Relaxed crystal structures

Ni3N (Pm-3m), relaxed in r2SCAN:
{"group": "Pm-3m", "cell": {"a": 3.646}, "sites": [["N", "1a", 0, 0, 0], ["Ni", "3d", 0.5, 0, 0]]}

LaNiN (P42/mmc), relaxed in r2SCAN:
{"group": "P4_2/mmc", "cell": {"a": 3.69, "c": 7.244}, "sites": [["La", "2e", 0, 0, 0.25], ["Ni", "2b", 0.5, 0.5, 0], ["N", "2c", 0, 0.5, 0]]}
